Relaxed point defects in SeSMg2 (R-3m)

Each is one defect in a periodic cell, named by the atoms that it adds and removes. Nearby atoms may have rearranged, and its site needn't be the most stable one. Unless it was free, the lattice is the bulk crystal's, which may come from another functional.

S in place of one Mg atom (Mg23S13Se12, charge -3, atomic moments summing to 0.6 μB), loosely relaxed in r2SCAN+rVV10:
48
Lattice="-7.528 2.1731 -6.1488 -1.882 -7.606 -6.1488 -9.4099 1.0866 6.1488" pbc="T T T"
Se -9.429 -5.429 -12.232
S -6.751 -6.106 -9.547
S -9.424 -3.15 -9.272
Mg -11.282 -2.247 -7.75
Mg -7.604 -2.243 -7.701
Mg -5.615 -5.329 -7.632
Se -15 -4.289 -6.285
Se -11.334 -4.348 -6.114
Se -7.518 -4.334 -6.108
Se -3.762 -4.328 -6.117
Se -9.48 -1.091 -6.133
Se -5.683 -1.048 -6.078
Mg -7.572 -6.498 -4.563
Mg -9.472 -3.325 -4.576
Mg -16.975 -3.122 -4.569
Mg -11.476 -0.033 -4.57
Mg -13.177 -3.323 -4.53
Mg -5.728 -3.254 -4.547
Mg -7.682 -0.023 -4.533
Mg -3.746 -6.557 -4.444
S -9.845 1.059 -3.223
S -5.639 -5.403 -3.107
S -7.666 -2.34 -3.086
S -11.346 -2.193 -3.069
S -3.841 -2.129 -3.055
S -12.995 -5.458 -3.021
S -9.417 -5.448 -3.013
S -14.984 -2.029 -3.019
S -13.255 1.115 -2.985
S -6.957 0.781 -2.438
Mg -11.267 -4.309 -1.574
Mg -7.56 -4.347 -1.621
Mg -1.943 -1.064 -1.559
Mg -13.152 -1.049 -1.577
Mg -9.165 -0.795 -1.641
Mg -15.098 2.177 -1.556
Mg -11.285 2.207 -1.609
Mg -5.744 -1.068 -1.542
Se -5.681 -3.266 -0.023
Se -9.426 -3.228 0.005
Se -11.272 -0.035 0.017
Se -3.824 0.041 -0.042
Se -7.616 -0.147 0.379
Mg -13.049 1.033 1.51
Mg -11.303 -2.162 1.661
Mg -7.586 -2.193 1.75
Mg -9.391 1.116 1.653
S -9.512 -1.11 3.225

Se in place of one Mg atom (Mg23S12Se13, charge +2), loosely relaxed in r2SCAN+rVV10:
48
Lattice="-7.528 2.1731 -6.1488 -1.882 -7.606 -6.1488 -9.4099 1.0866 6.1488" pbc="T T T"
S -9.406 -3.242 -9.238
Mg -5.607 -5.483 -7.769
Mg -11.282 -2.116 -7.784
Mg -7.553 -2.114 -7.77
Se -9.41 -5.428 -7.587
Se -11.236 -4.381 -6.233
Se -7.602 -4.389 -6.227
Se -15.011 -4.342 -6.152
Se -9.413 -1.088 -6.152
Se -3.798 -4.344 -6.139
Se -5.661 -1.116 -6.139
Mg -3.757 -6.52 -4.569
Mg -16.944 -3.263 -4.563
Mg -11.336 -0.025 -4.606
Mg -7.525 0.008 -4.569
Mg -7.486 -6.538 -4.496
Mg -13.295 -3.199 -4.453
Mg -9.405 -3.21 -4.496
Mg -5.524 -3.188 -4.448
S -13.162 -5.414 -3.107
S -9.41 -5.431 -3.115
S -5.648 -5.408 -3.099
S -11.324 -2.192 -3.108
S -7.51 -2.185 -3.097
S -3.706 -2.14 -3.069
S -13.207 1.07 -3.108
S -9.42 1.082 -3.091
S -5.629 1.079 -3.09
S -15.091 -2.193 -3.023
Mg -9.449 -1.111 -1.662
Mg -11.334 2.156 -1.663
Mg -7.54 -4.351 -1.624
Mg -11.289 -4.344 -1.599
Mg -13.181 -1.09 -1.572
Mg -5.592 -1.105 -1.635
Mg -1.855 -1.067 -1.579
Mg -15.055 2.175 -1.6
Se -7.534 0.069 -0.086
Se -11.273 -6.506 -0.019
Se -5.669 -3.272 -0.013
Se -9.386 -3.218 0
Se -11.271 0.016 -0.044
Se -3.77 0 0
Mg -11.278 -2.122 1.537
Mg -13.125 1.076 1.539
Mg -7.537 -2.306 1.695
Mg -9.445 1.067 1.65
S -9.391 -1.086 3.041

Se in place of one Mg atom (Mg23S12Se13, charge -2), loosely relaxed in r2SCAN+rVV10:
48
Lattice="-7.528 2.1731 -6.1488 -1.882 -7.606 -6.1488 -9.4099 1.0866 6.1488" pbc="T T T"
S -9.091 -2.905 -9.21
Se -10.238 -5.109 -8.991
Mg -5.701 -5.431 -7.749
Mg -11.196 -2.295 -7.744
Mg -7.419 -2.151 -7.625
Se -15.05 -4.346 -6.153
Se -7.473 -4.331 -6.107
Se -9.377 -1.06 -6.103
Se -11.402 -4.278 -5.972
Mg -3.909 -6.407 -4.789
Mg -7.573 -6.501 -4.587
Mg -9.396 -3.272 -4.591
Mg -11.398 -0.094 -4.61
Mg -16.95 -3.325 -4.46
Mg -13.196 -3.272 -4.485
Mg -5.682 -3.252 -4.536
Mg -7.539 0.141 -4.396
S -9.375 -5.4 -3.065
S -5.685 -5.442 -3.065
S -14.986 -2.158 -3.059
S -7.511 -2.162 -3.063
S -5.415 0.993 -3.144
S -13.217 1.098 -3.055
S -13.151 -5.471 -3.003
S -11.312 -2.231 -3.02
S -3.773 -2.237 -3.024
S -9.769 0.621 -2.956
Mg -11.283 -4.365 -1.611
Mg -7.504 -4.362 -1.607
Mg -1.872 -1.126 -1.599
Mg -13.152 -1.038 -1.612
Mg -5.683 -1.042 -1.611
Mg -15.041 2.197 -1.598
Mg -11.224 2.199 -1.561
Mg -9.364 -1.215 -1.455
Se -11.263 -6.516 -0.046
Se -9.382 -3.32 0.01
Se -5.65 -3.265 -0.028
Se -13.158 -3.209 -0.009
Se -15.03 0.028 0.025
Se -7.526 -0.03 0.032
Se -3.775 -0.044 0.015
Se -11.313 -0.005 0.073
Mg -11.27 -2.09 1.598
Mg -7.529 -2.131 1.59
Mg -13.106 1.057 1.632
Mg -9.349 1.123 1.576
S -9.372 -1.004 3.081

Se in place of one Mg atom (Mg23S12Se13, charge -4), loosely relaxed in r2SCAN+rVV10:
48
Lattice="-7.528 2.1731 -6.1488 -1.882 -7.606 -6.1488 -9.4099 1.0866 6.1488" pbc="T T T"
S -9.124 -2.613 -9.668
Se -9.981 -4.963 -8.218
Mg -10.935 -2.609 -7.848
Mg -7.598 -2.27 -7.751
Mg -5.749 -5.492 -7.673
Se -9.431 -1.188 -6.252
Se -3.786 -4.339 -6.16
Se -5.694 -1.082 -6.169
Se -15.155 -4.302 -6.095
Se -7.561 2.15 -6.12
Se -7.424 -4.331 -5.993
Se -11.554 -4.205 -5.666
Mg -11.54 -0.19 -4.663
Mg -7.538 -6.574 -4.562
Mg -9.411 -3.276 -4.554
Mg -17.047 -3.283 -4.461
Mg -5.594 -3.295 -4.504
Mg -13.377 -3.254 -4.368
Mg -7.532 0.056 -4.429
Mg -3.524 -6.559 -4.323
S -9.754 0.568 -3.41
S -5.484 0.986 -3.16
S -7.495 -2.192 -3.108
S -3.788 -2.151 -3.098
S -13.28 1.04 -3.095
S -5.617 -5.52 -3.025
S -9.357 -5.414 -3.022
S -11.4 -2.251 -2.958
S -15.1 -2.146 -3.03
S -13.229 -5.484 -2.933
Mg -9.375 -1.097 -1.655
Mg -10.536 2.179 -1.666
Mg -11.33 -4.361 -1.562
Mg -7.486 -4.395 -1.612
Mg -13.206 -1.055 -1.593
Mg -1.942 -1.142 -1.582
Mg -5.664 -1.024 -1.588
Mg -15.017 2.178 -1.586
Se -5.708 -3.281 -0.071
Se -9.362 -3.226 -0.15
Se -11.32 0.178 -0.089
Se -3.77 -0.03 0.034
Se -7.562 -0.065 0.058
Mg -11.25 -1.826 1.376
Mg -7.585 -2.142 1.578
Mg -13.163 1.102 1.597
Mg -9.331 1.158 1.632
S -9.379 -0.882 3.087

Se in place of one Mg atom (Mg23S12Se13, charge -1, atomic moments summing to 0.7 μB), relaxed in r2SCAN+rVV10:
48
Lattice="-7.528 2.1731 -6.1488 -1.882 -7.606 -6.1488 -9.4099 1.0866 6.1488" pbc="T T T"
Se -9.419 -5.43 -12.224
S -9.112 -2.898 -9.185
Se -10.218 -5.054 -8.811
Mg -5.714 -5.429 -7.75
Mg -11.255 -2.157 -7.732
Mg -7.41 -2.155 -7.624
Se -15.057 -4.341 -6.149
Se -11.35 -4.315 -6.109
Se -7.479 -4.331 -6.101
Se -9.388 -1.074 -6.113
Mg -3.924 -6.398 -4.719
Mg -7.577 -6.501 -4.593
Mg -9.383 -3.28 -4.588
Mg -11.384 -0.072 -4.608
Mg -16.903 -3.29 -4.467
Mg -13.193 -3.261 -4.524
Mg -5.675 -3.265 -4.546
Mg -7.49 -0.018 -4.483
S -5.482 1.014 -3.154
S -5.674 -5.453 -3.058
S -14.988 -2.161 -3.064
S -11.306 -2.246 -3.071
S -7.501 -2.2 -3.058
S -13.191 1.092 -3.058
S -13.143 -5.452 -3.044
S -9.397 -5.416 -3.048
S -3.774 -2.196 -3.041
S -9.65 0.627 -2.986
Mg -11.295 -4.369 -1.595
Mg -7.513 -4.363 -1.602
Mg -13.141 -1.065 -1.626
Mg -1.867 -1.108 -1.59
Mg -5.689 -1.026 -1.606
Mg -15.056 2.197 -1.58
Mg -11.324 2.162 -1.585
Mg -9.345 -1.224 -1.461
Se -9.398 -3.316 0.021
Se -5.654 -3.263 -0.02
Se -13.157 -3.219 -0.007
Se -15.017 0.022 0.01
Se -11.3 -0.001 0.037
Se -7.525 -0.044 0.045
Se -3.768 -0.03 0.007
Mg -11.282 -2.076 1.589
Mg -7.534 -2.134 1.605
Mg -13.123 1.071 1.624
Mg -9.346 1.099 1.577
S -9.376 -1.006 3.103

Se in place of one Mg atom (Mg23S12Se13, charge -3, atomic moments summing to 0.6 μB), loosely relaxed in r2SCAN+rVV10:
48
Lattice="-7.528 2.1731 -6.1488 -1.882 -7.606 -6.1488 -9.4099 1.0866 6.1488" pbc="T T T"
S -8.623 -2.726 -9.577
Se -10.185 -4.383 -8.535
Mg -5.743 -5.468 -7.715
Mg -11.328 -2.301 -7.692
Mg -7.416 -2.19 -7.626
Se -15.049 -4.371 -6.159
Se -9.407 -1.158 -6.206
Se -3.754 -4.399 -6.087
Se -7.482 -4.34 -6.095
Se -7.527 2.146 -6.099
Se -11.502 -4.339 -5.765
Mg -3.861 -6.646 -4.554
Mg -7.611 -6.543 -4.586
Mg -16.854 -3.356 -4.573
Mg -9.419 -3.305 -4.582
Mg -11.43 -0.161 -4.596
Mg -5.667 -3.314 -4.544
Mg -13.241 -3.292 -4.392
Mg -7.567 0.04 -4.448
S -9.692 0.694 -3.238
S -5.817 -5.477 -3.079
S -3.762 -2.264 -3.055
S -7.495 -2.177 -3.116
S -5.545 1.011 -3.143
S -13.205 1.064 -3.068
S -9.408 -5.416 -3.033
S -11.317 -2.27 -2.993
S -14.897 -2.174 -3.016
S -13.241 -5.51 -2.93
Mg -11.305 -4.387 -1.564
Mg -7.535 -4.365 -1.639
Mg -1.889 -1.15 -1.571
Mg -13.129 -1.087 -1.585
Mg -9.378 -1.105 -1.625
Mg -5.706 -1.041 -1.611
Mg -15.016 2.186 -1.591
Mg -10.994 2.2 -1.641
Se -9.323 -3.232 -0.164
Se -5.676 -3.283 -0.035
Se -3.804 -0.062 0.007
Se -15.03 0.003 0.023
Se -11.31 0.041 0.007
Se -7.557 -0.035 0.016
Mg -11.3 -2.015 1.488
Mg -7.595 -2.138 1.611
Mg -9.364 1.096 1.646
Mg -13.16 1.073 1.651
S -9.338 -0.9 3.116

Mg in place of one S atom (Mg25S11Se12, charge +2), relaxed in r2SCAN+rVV10:
48
Lattice="-7.528 2.1731 -6.1488 -1.882 -7.606 -6.1488 -9.4099 1.0866 6.1488" pbc="T T T"
S -9.4 -3.266 -9.178
Mg -9.411 -5.436 -7.737
Mg -5.665 -5.438 -7.735
Mg -7.54 -2.192 -7.736
Mg -11.272 -2.148 -7.739
Se -15.055 -4.352 -6.173
Se -9.4 -0.952 -6.237
Se -3.808 -4.377 -6.143
Se -13.163 -1.082 -6.141
Se -5.693 -1.112 -6.143
Se -11.208 -4.388 -5.974
Se -7.593 -4.386 -5.952
Mg -7.074 -6.755 -4.591
Mg -16.928 -3.256 -4.559
Mg -13.184 -3.254 -4.55
Mg -9.385 -2.753 -4.592
Mg -3.683 -6.531 -4.544
Mg -5.628 -3.251 -4.509
Mg -11.304 -0.009 -4.524
Mg -7.496 0.072 -4.543
Mg -9.423 -5.443 -4.103
S -13.178 -5.427 -3.094
S -15.09 -2.196 -3.059
S -11.298 -2.166 -3.067
S -3.764 -2.175 -3.093
S -13.169 1.075 -3.067
S -5.601 -5.459 -3.014
S -7.527 -2.125 -3.013
S -9.401 1.091 -3.048
S -5.644 1.095 -3.029
Mg -1.808 -1.046 -1.687
Mg -11.339 -4.303 -1.554
Mg -7.499 -4.332 -1.558
Mg -13.263 -1.14 -1.63
Mg -9.418 -1.076 -1.569
Mg -5.613 -1.086 -1.59
Mg -15.041 2.107 -1.553
Mg -11.285 2.158 -1.569
Se -11.431 -0.083 -0.101
Se -3.639 -0.064 -0.088
Se -11.236 -6.489 -0.035
Se -9.412 -3.259 -0.024
Se -7.52 0.09 0.176
Mg -9.851 0.83 1.495
Mg -11.336 -2.242 1.596
Mg -7.527 -2.188 1.599
Mg -13.254 1.079 1.596
S -9.405 -1.096 3.055

Mg in place of one S atom (Mg25S11Se12, charge +4), loosely relaxed in r2SCAN+rVV10:
48
Lattice="-7.528 2.1731 -6.1488 -1.882 -7.606 -6.1488 -9.4099 1.0866 6.1488" pbc="T T T"
S -9.393 -3.265 -9.188
Mg -9.436 -5.448 -7.917
Mg -5.641 -5.48 -7.768
Mg -7.564 -2.146 -7.771
Mg -11.236 -2.106 -7.739
Se -15.076 -4.343 -6.197
Se -9.381 -0.954 -6.229
Se -3.896 -4.365 -6.078
Se -5.728 -1.193 -6.08
Se -11.296 -4.371 -6.032
Se -13.09 -1.04 -6.045
Se -7.566 -4.372 -5.857
Mg -9.476 -5.478 -4.935
Mg -3.664 -6.536 -4.555
Mg -16.916 -3.249 -4.564
Mg -7.493 0.089 -4.554
Mg -6.949 -6.742 -4.527
Mg -13.217 -3.249 -4.517
Mg -9.316 -2.654 -4.53
Mg -11.266 0.011 -4.505
Mg -5.608 -3.239 -4.376
S -13.135 -5.416 -3.086
S -11.267 -2.228 -3.06
S -3.722 -2.152 -3.073
S -13.204 1.135 -3.061
S -9.418 1.081 -3.069
S -15.098 -2.199 -3.032
S -5.642 1.1 -3.039
S -5.611 -5.429 -2.942
S -7.507 -2.151 -2.943
Mg -1.8 -1.042 -1.66
Mg -13.302 -1.162 -1.614
Mg -9.453 -1.089 -1.564
Mg -5.558 -1.077 -1.591
Mg -11.311 2.135 -1.561
Mg -11.495 -4.203 -1.419
Mg -7.317 -4.227 -1.376
Mg -15.029 1.924 -1.42
Se -11.198 -6.469 -0.092
Se -11.476 -0.109 -0.125
Se -3.632 -0.047 -0.079
Se -9.416 -3.281 -0.049
Se -7.548 -0.002 0.105
Mg -9.985 0.758 1.517
Mg -11.347 -2.255 1.587
Mg -7.538 -2.218 1.631
Mg -13.272 1.076 1.587
S -9.373 -1.06 3.061

Mg in place of one S atom (Mg25S11Se12, charge -2), relaxed in r2SCAN+rVV10:
48
Lattice="-7.528 2.1731 -6.1488 -1.882 -7.606 -6.1488 -9.4099 1.0866 6.1488" pbc="T T T"
S -9.373 -3.333 -9.223
Mg -7.533 -2.257 -7.751
Mg -9.431 -5.447 -7.689
Mg -5.72 -5.397 -7.749
Mg -11.238 -2.203 -7.717
Se -15.052 -4.336 -6.187
Se -11.274 -4.366 -6.094
Se -7.507 -4.338 -6.136
Se -9.413 -1.066 -6.138
Mg -3.679 -6.543 -4.553
Mg -13.171 -3.269 -4.578
Mg -16.907 -3.243 -4.606
Mg -5.625 -3.25 -4.563
Mg -7.506 0.08 -4.55
Mg -11.336 -0.029 -4.547
Mg -7.261 -6.614 -4.393
Mg -9.361 -2.99 -4.393
Mg -9.434 -5.453 -3.459
S -13.424 -5.439 -3.056
S -5.402 -5.421 -3.079
S -15.052 -2.17 -3.106
S -3.763 -2.177 -3.087
S -11.366 -2.06 -3.07
S -7.396 -1.974 -3.075
S -13.108 0.962 -3.07
S -9.413 1.082 -3.058
S -5.692 1.151 -3.077
Mg -11.31 -4.36 -1.791
Mg -7.516 -4.345 -1.822
Mg -15.072 2.158 -1.786
Mg -13.18 -1.093 -1.617
Mg -9.381 -1.076 -1.56
Mg -1.875 -1.087 -1.618
Mg -5.647 -1.027 -1.566
Mg -11.269 2.187 -1.563
Se -5.669 -3.275 -0.06
Se -13.149 -3.28 -0.047
Se -9.394 -3.266 -0.042
Se -15.06 0.027 -0.047
Se -11.319 -0.019 0.012
Se -3.744 -0.018 0.009
Se -7.534 0.028 0.062
Mg -11.303 -2.258 1.576
Mg -7.535 -2.166 1.57
Mg -13.253 1.113 1.579
Mg -9.693 0.935 1.771
S -9.536 -1.3 3.089
Se -9.402 1.088 6.122

Mg in place of one S atom (Mg25S11Se12, charge +3, atomic moments summing to 0.3 μB), loosely relaxed in r2SCAN+rVV10:
48
Lattice="-7.528 2.1731 -6.1488 -1.882 -7.606 -6.1488 -9.4099 1.0866 6.1488" pbc="T T T"
S -9.4 -3.273 -9.185
Mg -9.417 -5.439 -7.799
Mg -5.66 -5.46 -7.749
Mg -7.557 -2.176 -7.75
Mg -11.251 -2.124 -7.742
Se -15.066 -4.349 -6.197
Se -9.39 -0.953 -6.228
Se -3.856 -4.372 -6.11
Se -5.713 -1.157 -6.11
Se -13.125 -1.06 -6.089
Se -11.243 -4.376 -5.998
Se -7.578 -4.377 -5.937
Mg -3.671 -6.536 -4.551
Mg -9.43 -5.446 -4.557
Mg -16.918 -3.25 -4.562
Mg -7.494 0.085 -4.55
Mg -7.008 -6.768 -4.546
Mg -13.205 -3.256 -4.535
Mg -5.625 -3.249 -4.45
Mg -9.363 -2.688 -4.546
Mg -11.282 0.003 -4.512
S -13.165 -5.428 -3.091
S -11.292 -2.185 -3.06
S -3.745 -2.165 -3.088
S -13.181 1.088 -3.061
S -9.403 1.089 -3.051
S -5.609 -5.446 -2.98
S -15.092 -2.197 -3.043
S -7.52 -2.137 -2.979
S -5.649 1.099 -3.036
Mg -1.811 -1.047 -1.671
Mg -13.279 -1.149 -1.618
Mg -9.434 -1.075 -1.56
Mg -5.581 -1.078 -1.593
Mg -11.293 2.144 -1.56
Mg -7.393 -4.271 -1.466
Mg -11.435 -4.242 -1.495
Mg -15.035 1.994 -1.495
Se -11.21 -6.475 -0.079
Se -11.448 -0.093 -0.103
Se -3.637 -0.054 -0.078
Se -9.415 -3.27 -0.049
Se -7.527 0.055 0.153
Mg -9.914 0.792 1.521
Mg -11.342 -2.253 1.591
Mg -7.538 -2.206 1.614
Mg -13.265 1.079 1.59
S -9.399 -1.086 3.059

Mg in place of one S atom (Mg25S11Se12, charge +1, atomic moments summing to 0.3 μB), loosely relaxed in r2SCAN+rVV10:
48
Lattice="-7.528 2.1731 -6.1488 -1.882 -7.606 -6.1488 -9.4099 1.0866 6.1488" pbc="T T T"
S -9.399 -3.275 -9.189
Mg -9.414 -5.438 -7.718
Mg -5.679 -5.438 -7.719
Mg -11.28 -2.171 -7.742
Mg -7.547 -2.204 -7.72
Se -3.788 -4.386 -6.159
Se -15.049 -4.349 -6.167
Se -5.691 -1.091 -6.159
Se -9.412 -0.992 -6.21
Se -13.17 -1.087 -6.144
Se -11.256 -4.395 -6.033
Se -7.597 -4.389 -5.962
Mg -3.69 -6.531 -4.557
Mg -16.927 -3.256 -4.568
Mg -7.498 0.067 -4.556
Mg -13.18 -3.261 -4.547
Mg -5.63 -3.252 -4.529
Mg -9.448 -2.795 -4.521
Mg -11.304 -0.009 -4.528
Mg -9.351 -5.398 -3.922
S -13.189 -5.442 -3.092
S -3.759 -2.173 -3.098
S -11.353 -2.096 -3.062
S -13.137 0.992 -3.063
S -9.391 1.097 -3.063
S -5.579 -5.452 -3.028
S -15.099 -2.201 -3.049
S -7.507 -2.106 -3.028
S -5.65 1.101 -3.04
Mg -11.267 -4.282 -1.652
Mg -1.824 -1.056 -1.663
Mg -14.988 2.16 -1.653
Mg -7.502 -4.332 -1.575
Mg -13.256 -1.136 -1.619
Mg -9.409 -1.068 -1.565
Mg -5.636 -1.08 -1.593
Mg -11.274 2.162 -1.564
Se -11.229 -6.485 -0.064
Se -11.414 -0.073 -0.071
Se -3.68 -0.052 -0.062
Se -9.407 -3.255 -0.019
Se -7.55 0.05 0.114
Mg -9.792 0.861 1.5
Mg -11.324 -2.235 1.596
Mg -7.53 -2.182 1.602
Mg -5.264 0.817 1.625
Mg -13.241 1.086 1.596
S -9.424 -1.102 3.057

Mg in place of one S atom (Mg25S11Se12, charge -1, atomic moments summing to 0.3 μB), loosely relaxed in r2SCAN+rVV10:
48
Lattice="-7.528 2.1731 -6.1488 -1.882 -7.606 -6.1488 -9.4099 1.0866 6.1488" pbc="T T T"
S -9.383 -3.311 -9.218
Mg -9.427 -5.444 -7.693
Mg -5.707 -5.419 -7.732
Mg -11.266 -2.204 -7.742
Mg -7.544 -2.236 -7.733
Se -15.032 -4.341 -6.162
Se -9.415 -1.051 -6.165
Se -11.296 -4.371 -6.108
Se -7.558 -4.366 -6.053
Mg -3.688 -6.533 -4.567
Mg -13.17 -3.265 -4.559
Mg -16.916 -3.25 -4.597
Mg -11.31 -0.013 -4.554
Mg -7.501 0.069 -4.566
Mg -5.637 -3.257 -4.549
Mg -7.275 -6.713 -4.442
Mg -9.451 -2.95 -4.442
Mg -9.404 -5.435 -3.491
S -13.317 -5.438 -3.069
S -5.489 -5.434 -3.078
S -15.078 -2.188 -3.069
S -3.762 -2.175 -3.087
S -11.379 -2.042 -3.071
S -7.448 -2.039 -3.077
S -13.101 0.943 -3.071
S -9.392 1.095 -3.085
S -5.676 1.131 -3.069
Mg -11.276 -4.262 -1.735
Mg -7.506 -4.337 -1.688
Mg -14.972 2.14 -1.732
Mg -13.212 -1.111 -1.609
Mg -9.389 -1.075 -1.579
Mg -5.659 -1.05 -1.591
Mg -1.853 -1.073 -1.635
Mg -11.271 2.18 -1.58
Se -11.247 -6.496 -0.077
Se -13.167 -3.283 -0.031
Se -5.656 -3.267 -0.039
Se -9.391 -3.247 -0.015
Se -15.072 0.013 -0.03
Se -11.345 -0.034 -0.014
Se -7.549 0.008 0.044
Se -3.733 -0.026 -0.016
Mg -11.3 -2.236 1.598
Mg -7.532 -2.169 1.589
Mg -9.688 0.929 1.624
Mg -13.232 1.106 1.6
S -9.483 -1.211 3.079

Mg in place of one Se atom (Mg25S12Se11, charge +4), loosely relaxed in r2SCAN+rVV10:
48
Lattice="-7.528 2.1731 -6.1488 -1.882 -7.606 -6.1488 -9.4099 1.0866 6.1488" pbc="T T T"
S -9.388 -3.343 -9.191
Mg -9.442 -5.486 -7.673
Mg -5.586 -5.525 -7.652
Mg -11.288 -2.192 -7.701
Mg -7.554 -2.166 -7.68
Se -9.336 -0.988 -6.173
Se -7.502 -4.381 -6.097
Se -15.553 -4.297 -6.082
Se -11.376 -4.345 -6.08
Se -5.672 -1.157 -6.141
Mg -13.427 -3.234 -4.791
Mg -7.445 -6.581 -4.632
Mg -9.415 -3.161 -4.61
Mg -11.248 0.015 -4.621
Mg -5.807 -3.278 -4.438
Mg -7.532 -0.209 -4.383
Mg -3.929 -6.529 -4.336
Mg -16.712 -3.236 -3.933
S -13.407 -5.561 -3.233
S -3.843 -2.337 -3.178
S -11.232 -1.973 -3.151
S -13.094 1.111 -3.106
S -9.344 1.095 -3.105
S -5.746 -5.476 -3.015
S -7.604 -2.237 -3.003
S -5.719 1.001 -3.035
S -14.862 -2.19 -2.909
S -9.708 -5.427 -2.817
Mg -11.753 -4.101 -2.483
Mg -2.102 -1.231 -1.815
Mg -14.951 1.891 -1.786
Mg -7.523 -4.286 -1.558
Mg -5.69 -1.116 -1.556
Mg -13.063 -1.036 -1.602
Mg -11.22 2.092 -1.627
Mg -9.426 -1.073 -1.541
Mg -10.318 -5.168 -0.433
Se -12.701 -3.799 -0.13
Se -5.627 -3.271 -0.023
Se -3.669 -0.064 -0.035
Se -11.352 -0.008 0
Se -7.519 0.018 0.075
Se -9.25 -3.11 0.221
Mg -11.284 -2.221 1.606
Mg -13.32 0.991 1.56
Mg -9.462 0.986 1.58
Mg -7.385 -2.151 1.651
S -9.444 -1.066 3.167

Mg in place of one Se atom (Mg25S12Se11, charge -2), relaxed in r2SCAN+rVV10:
48
Lattice="-7.528 2.1731 -6.1488 -1.882 -7.606 -6.1488 -9.4099 1.0866 6.1488" pbc="T T T"
S -9.39 -3.153 -9.036
Mg -5.572 -5.46 -7.687
Mg -9.422 -5.439 -7.709
Mg -11.256 -2.11 -7.688
Mg -7.515 -2.097 -7.685
Se -15.169 -4.323 -6.203
Se -11.323 -4.305 -6.15
Se -7.499 -4.333 -6.155
Se -3.793 -4.3 -6.151
Se -5.619 -1.137 -6.151
Se -13.174 -1.089 -6.15
Se -9.379 -0.992 -6.098
Mg -7.477 -6.517 -4.594
Mg -13.251 -3.261 -4.611
Mg -9.384 -3.219 -4.595
Mg -5.623 -3.248 -4.565
Mg -11.253 0.019 -4.5
Mg -3.651 -6.472 -4.408
Mg -7.435 0.071 -4.413
Mg -17.039 -3.317 -4.336
S -13.278 -5.399 -3.265
S -9.372 -5.411 -3.227
S -5.626 -5.431 -3.062
S -15.077 -2.184 -3.092
S -11.308 -2.192 -3.089
S -7.513 -2.157 -3.064
S -3.743 -2.162 -3.061
S -13.196 1.081 -3.091
S -5.544 1.048 -2.886
S -9.45 1.063 -2.925
Mg -1.78 -1.033 -1.814
Mg -11.388 -4.42 -1.741
Mg -7.569 -4.367 -1.652
Mg -15.17 2.123 -1.744
Mg -13.197 -1.102 -1.586
Mg -9.437 -1.129 -1.559
Mg -11.345 2.167 -1.556
Mg -5.57 -1.09 -1.539
Se -9.443 -3.356 -0.053
Se -11.32 -0.018 0.005
Se -7.499 -0.043 -0.002
Mg 0 0 -0.002
Se -3.653 -0.024 0.051
Mg -11.309 -2.254 1.534
Mg -7.565 -2.239 1.534
Mg -13.249 1.112 1.534
Mg -9.4 1.09 1.556
S -9.431 -1.196 2.882

Mg in place of one Se atom (Mg25S12Se11, charge +3, atomic moments summing to 0.3 μB), relaxed in r2SCAN+rVV10:
48
Lattice="-7.528 2.1731 -6.1488 -1.882 -7.606 -6.1488 -9.4099 1.0866 6.1488" pbc="T T T"
S -9.439 -3.297 -9.201
Mg -9.467 -5.47 -7.698
Mg -5.658 -5.464 -7.672
Mg -11.322 -2.177 -7.725
Mg -7.561 -2.172 -7.67
Se -9.372 -1.001 -6.175
Se -15.256 -4.386 -6.111
Se -7.587 -4.384 -6.104
Se -3.759 -4.41 -6.129
Se -11.341 -4.339 -6.115
Se -5.695 -1.061 -6.126
Mg -7.485 -6.572 -4.596
Mg -13.227 -3.232 -4.608
Mg -9.43 -3.198 -4.593
Mg -11.257 0.021 -4.642
Mg -5.71 -3.298 -4.537
Mg -3.873 -6.477 -4.428
Mg -7.547 -0.119 -4.426
Mg -16.768 -3.167 -4.04
S -11.274 -2.04 -3.164
S -13.057 1.035 -3.164
S -13.229 -5.443 -3.078
S -3.833 -2.213 -3.103
S -9.366 1.114 -3.115
S -5.69 1.072 -3.055
S -5.723 -5.462 -3.044
S -7.586 -2.228 -3.039
S -14.95 -2.112 -2.968
S -9.589 -5.527 -2.888
Mg -11.576 -3.999 -1.92
Mg -14.894 1.757 -1.903
Mg -1.999 -1.155 -1.733
Mg -7.519 -4.343 -1.599
Mg -9.422 -1.054 -1.607
Mg -5.665 -1.11 -1.572
Mg -11.269 2.143 -1.61
Mg -13.119 -1.058 -1.535
Mg -10.182 -5.872 -0.443
Se -9.541 -3.408 0.036
Se -5.683 -3.282 -0.016
Se -11.302 -0.006 0.007
Se -7.547 -0.048 0.037
Se -3.669 -0.011 -0.026
Mg -7.529 -2.231 1.542
Mg -11.35 -2.196 1.619
Mg -13.222 1.045 1.616
Mg -9.443 1.066 1.598
S -9.44 -1.127 3.078
